Relaxed structures: SrMg2Ir4Si4

In SrMg2Ir4Si4, one Si atom in 12 was replaced by Ni or Ge. All runs used one cell of 33 atoms, in which the atoms and the lattice relaxed.

SrMg2Ir4Si4 (I-42m), relaxed in PBEsol:
{"group": "I-42m", "cell": {"a": 6.973, "c": 8.026}, "sites": [["Ir", "8i", 0.1493, 0.1493, 0.6188], ["Mg", "4c", 0, 0.5, 0], ["Si", "8i", 0.1869, 0.1869, 0.3189], ["Sr", "2a", 0, 0, 0]]}

Ni substituting for Si in SrMg2Ir4Si4 (I-42m), 1 in 12, relaxed in PBEsol:
33
Lattice="-6.9972 -0.0265 -0.0425 -0.0265 -6.9972 -0.0425 3.5857 3.5857 12.0174" pbc="T T T"
Mg -0.025 -3.515 0.01
Mg -3.515 -0.025 0.01
Ir -2.497 -4.565 0.875
Ir -4.565 -2.497 0.875
Si -4.843 -4.843 1.348
Si -2.211 -2.211 1.379
Si -1.363 -5.693 2.483
Si -5.693 -1.363 2.483
Ir -6.045 -6.045 2.884
Ir -1.053 -1.053 2.99
Sr -3.462 -3.462 3.905
Mg 0.111 -3.528 4.371
Mg -3.528 0.111 4.371
Ir 1.046 -1.028 4.89
Ir -1.028 1.046 4.89
Si -1.267 -1.267 5.393
Ni 1.398 1.398 5.392
Si -2.131 -4.735 6.471
Si -4.735 -2.131 6.471
Ir -4.499 -4.499 6.909
Ir -2.401 -2.401 6.975
Sr 0.087 0.087 7.892
Mg 0.051 -3.41 8.083
Mg -3.41 0.051 8.083
Ir 2.517 -2.392 8.888
Ir -2.392 2.517 8.888
Si -2.142 -2.142 9.395
Si 2.276 2.276 9.431
Si 1.373 -1.239 10.488
Si -1.239 1.373 10.488
Ir -0.983 -0.983 10.966
Ir 1.106 1.106 10.992
Sr 3.565 3.565 11.993

Ge substituting for Si in SrMg2Ir4Si4 (I-42m), 1 in 12, relaxed in PBEsol:
33
Lattice="-6.9787 -0.0095 -0.0195 -0.0095 -6.9787 -0.0195 3.528 3.528 12.0999" pbc="T T T"
Sr -6.983 -6.983 -0.037
Ir -2.462 -4.537 0.935
Ir -4.537 -2.462 0.935
Si -4.807 -4.807 1.42
Si -2.194 -2.194 1.453
Si -1.326 -5.685 2.538
Si -5.685 -1.326 2.538
Ir -5.965 -5.965 2.998
Ir -1.049 -1.049 3.06
Sr -3.5 -3.5 4.013
Mg -0.026 -3.493 3.967
Mg -3.493 -0.026 3.967
Ir 1.042 -1.079 4.96
Ir -1.079 1.042 4.96
Si -1.296 -1.296 5.472
Ge 1.335 1.335 5.503
Si -2.158 -4.766 6.582
Si -4.766 -2.158 6.582
Ir -4.486 -4.486 7.134
Ir -2.424 -2.424 7.091
Mg 0.034 -3.446 8.069
Mg -3.446 0.034 8.069
Sr 0.034 0.034 8.057
Ir 2.485 -2.395 9.023
Ir -2.395 2.485 9.023
Si -2.149 -2.149 9.504
Si 2.235 2.235 9.552
Si 1.343 -1.258 10.63
Si -1.258 1.343 10.63
Ir -1.005 -1.005 11.111
Ir 1.084 1.084 11.144
Mg 0.035 -3.455 12.066
Mg -3.455 0.035 12.066

Ge substituting for Si in SrMg2Ir4Si4 (I-42m), 1 in 12, relaxed in r2SCAN:
33
Lattice="-7.0003 -0.0084 -0.0196 -0.0084 -7.0003 -0.0196 3.5384 3.5384 12.1199" pbc="T T T"
Sr -7.004 -7.004 -0.037
Ir -2.465 -4.555 0.942
Ir -4.555 -2.465 0.942
Si -4.819 -4.819 1.416
Si -2.203 -2.203 1.449
Si -1.327 -5.704 2.548
Si -5.704 -1.327 2.548
Ir -5.978 -5.978 2.997
Ir -1.056 -1.056 3.06
Sr -3.511 -3.511 4.019
Mg -0.024 -3.503 3.974
Mg -3.503 -0.024 3.974
Ir 1.05 -1.088 4.974
Ir -1.088 1.05 4.974
Si -1.298 -1.298 5.475
Ge 1.336 1.336 5.505
Si -2.168 -4.779 6.6
Si -4.779 -2.168 6.6
Ir -4.504 -4.504 7.143
Ir -2.428 -2.428 7.096
Mg 0.035 -3.455 8.082
Mg -3.455 0.035 8.082
Sr 0.036 0.036 8.069
Ir 2.49 -2.398 9.043
Ir -2.398 2.49 9.043
Si -2.157 -2.157 9.513
Si 2.243 2.243 9.562
Si 1.345 -1.26 10.654
Si -1.26 1.345 10.654
Ir -1.011 -1.011 11.123
Ir 1.091 1.091 11.158
Mg 0.037 -3.465 12.085
Mg -3.465 0.037 12.085
